Relaxed structures: Fm-3m CaF2(111) on C2/c BiO2(111)

4 cells of CaF2(111) on 1 of BiO2(111), with [1-21] along [1-10]; the film is strained by +2.4% and −2.8% in the plane and +0.4% along its normal. The learned potential PET-MAD placed the film on the substrate, for up to three pairs of terminations. DFT then relaxed up to 6 Å on each side of the interface, with the rest of the substrate held and the rest of the film rigid, and the same atoms of each slab alone.

The interface (24 Bi, 24 Ca, 48 F and 48 O atoms), relaxed in r2SCAN+rVV10:
144
Lattice="6.6965 0 0 -0.3622 7.5821 0 0 0 51.2" pbc="T T F"
O 0.992 4.728 6.802
O 4.366 3.745 6.994
O 0.344 1.889 7.244
O 4.569 0.092 7.587
O 1.498 7.317 7.825
Bi 6.229 3.757 7.874
Bi 3.258 1.812 7.993
Bi 6.547 0.064 8.142
Bi 2.557 5.417 8.084
O 5.787 5.639 8.857
O 5.105 2.527 9.179
O 1.482 3.647 9.226
O 0.042 0.521 10.138
O 3.192 1.213 10.141
O 1.999 5.986 10.465
O 3.674 3.929 11.242
Bi 1.809 0.25 11.348
Bi 5 2.181 11.294
Bi 1.601 4.028 11.321
O 6.225 4.139 11.358
Bi 4.911 5.876 11.366
O 1.175 2.095 12.124
O 0.023 6.814 12.461
O 3.507 0.025 12.609
O 1.732 4.617 13.352
O 4.854 5.412 13.5
O 4.064 2.547 13.838
O 5.693 0.49 14.595
Bi 3.616 0.61 14.638
Bi 3.435 4.401 14.638
Bi -0.032 6.344 14.592
O 1.538 0.73 14.681
Bi 0.204 2.458 14.684
O 2.805 6.254 15.439
O 2.015 3.39 15.777
O 5.137 4.184 15.924
O 3.725 1.194 16.668
O 0.15 1.988 16.815
O 5.694 6.706 17.153
Bi 1.96 2.92 17.907
O 0.627 4.648 17.91
Bi 5.427 0.977 17.953
Bi 5.246 4.768 17.953
O 3.168 4.888 17.997
Bi 1.834 6.616 17.999
O 4.797 2.83 18.754
O 3.645 7.548 19.092
O 0.432 0.76 19.239
O 5.354 5.352 19.983
O 1.78 6.146 20.13
O 0.99 3.282 20.468
O 2.635 1.217 21.228
Bi 3.59 7.08 21.221
Bi 0.562 1.342 21.272
Bi 3.846 3.208 21.281
Bi 0.356 5.129 21.263
O 5.182 1.468 21.36
O -0.216 6.981 22.093
O 5.601 4.209 22.411
O 2.071 4.881 22.527
O 0.707 1.786 23.326
O 3.691 2.847 23.383
O 2.733 7.284 23.823
Bi 2.525 1.62 24.622
Bi 5.584 3.511 24.559
Bi 2.254 5.338 24.563
Bi 5.754 7.407 24.576
O 0.208 5.572 24.771
O 4.26 5.214 25.089
O 1.784 3.457 25.409
O 4.38 1.63 25.56
O 1.088 0.602 25.678
F 2.217 5.704 26.837
F 5.447 7.272 26.904
F 5.73 3.634 27.06
F 2.45 1.751 27.523
Ca 1.235 3.603 27.828
Ca 4.499 5.486 27.831
Ca 4.628 1.707 27.873
Ca 1.014 7.452 27.893
F 0.086 1.67 28.648
F 3.436 3.741 28.641
F 0.04 5.507 28.621
F 3.312 7.289 28.657
F 4.626 1.775 30.212
F 1.223 3.642 30.175
F 4.537 5.545 30.216
F 1.054 7.454 30.218
Ca 0.193 1.752 30.992
Ca 3.455 3.651 30.988
Ca 0.027 5.535 30.99
Ca 3.283 7.43 30.99
F 2.419 1.744 31.786
F 5.692 3.628 31.783
F 2.25 5.522 31.772
F 5.506 7.431 31.78
F 0.217 1.795 33.333
F 3.475 3.691 33.333
F 0.036 5.586 33.333
F 3.294 7.482 33.333
Ca 2.442 1.778 34.127
Ca 5.7 3.673 34.127
Ca 2.261 5.569 34.127
Ca 5.519 7.464 34.127
F 4.667 1.76 34.92
F 1.229 3.655 34.92
F 4.486 5.551 34.92
F 1.048 7.446 34.92
F 2.45 1.795 36.48
F 5.707 3.691 36.48
F 2.268 5.586 36.48
F 5.526 7.482 36.48
Ca 4.675 1.778 37.274
Ca 1.236 3.673 37.274
Ca 4.494 5.569 37.274
Ca 1.055 7.464 37.274
F 0.203 1.76 38.067
F 3.461 3.655 38.067
F 0.022 5.551 38.067
F 3.28 7.446 38.067
F 4.694 1.821 39.631
F 1.255 3.717 39.631
F 4.513 5.612 39.631
F 1.074 7.508 39.631
Ca 0.221 1.811 40.429
Ca 3.479 3.707 40.429
Ca 0.04 5.602 40.429
Ca 3.298 7.498 40.429
F 2.451 1.797 41.219
F 5.709 3.692 41.219
F 2.27 5.588 41.219
F 5.527 7.483 41.219
F 0.247 1.856 42.76
F 3.505 3.752 42.76
F 0.066 5.647 42.76
F 3.324 7.543 42.76
Ca 2.471 1.84 43.556
Ca 5.729 3.736 43.556
Ca 2.29 5.631 43.556
Ca 5.548 7.527 43.556
F 4.703 1.844 44.374
F 1.264 3.739 44.374
F 4.522 5.635 44.374
F 1.083 7.53 44.374

The strained slab of Fm-3m CaF2(111) alone (24 Ca and 48 F atoms), relaxed in r2SCAN+rVV10:
72
Lattice="6.6965 0 0 -0.3622 7.5821 0 0 0 30.72" pbc="T T F"
F 2.426 1.713 6.711
F 5.684 3.609 6.711
F 2.245 5.505 6.711
F 5.503 7.4 6.71
Ca 4.657 1.717 7.514
Ca 1.218 3.612 7.514
Ca 4.476 5.508 7.514
Ca 1.037 7.403 7.514
F 0.187 1.702 8.309
F 3.445 3.598 8.309
F 0.006 5.493 8.309
F 3.264 7.388 8.309
F 4.673 1.76 9.848
F 1.234 3.655 9.848
F 4.492 5.551 9.848
F 1.054 7.446 9.848
Ca 0.204 1.748 10.642
Ca 3.461 3.644 10.642
Ca 0.023 5.539 10.642
Ca 3.28 7.435 10.642
F 2.431 1.737 11.433
F 5.689 3.633 11.433
F 2.25 5.529 11.433
F 5.508 7.424 11.433
F 0.222 1.796 12.991
F 3.48 3.692 12.991
F 0.041 5.587 12.991
F 3.298 7.483 12.991
Ca 2.447 1.779 13.784
Ca 5.705 3.674 13.784
Ca 2.266 5.57 13.784
Ca 5.524 7.465 13.784
F 4.672 1.76 14.578
F 1.233 3.656 14.578
F 4.491 5.551 14.578
F 1.052 7.447 14.578
F 2.454 1.796 16.138
F 5.712 3.692 16.138
F 2.273 5.587 16.138
F 5.531 7.483 16.138
Ca 4.679 1.779 16.932
Ca 1.24 3.674 16.932
Ca 4.498 5.57 16.932
Ca 1.059 7.465 16.932
F 0.208 1.76 17.725
F 3.465 3.656 17.725
F 0.026 5.551 17.725
F 3.284 7.447 17.725
F 4.699 1.822 19.288
F 1.26 3.718 19.288
F 4.517 5.613 19.288
F 1.079 7.509 19.288
Ca 0.226 1.812 20.087
Ca 3.483 3.708 20.087
Ca 0.045 5.603 20.087
Ca 3.302 7.499 20.087
F 2.455 1.798 20.877
F 5.713 3.693 20.877
F 2.274 5.589 20.877
F 5.532 7.484 20.877
F 0.251 1.857 22.418
F 3.509 3.753 22.418
F 0.07 5.648 22.418
F 3.328 7.544 22.418
Ca 2.476 1.841 23.214
Ca 5.733 3.737 23.214
Ca 2.295 5.633 23.214
Ca 5.552 7.528 23.214
F 4.708 1.845 24.032
F 1.269 3.74 24.032
F 4.527 5.636 24.032
F 1.088 7.531 24.032
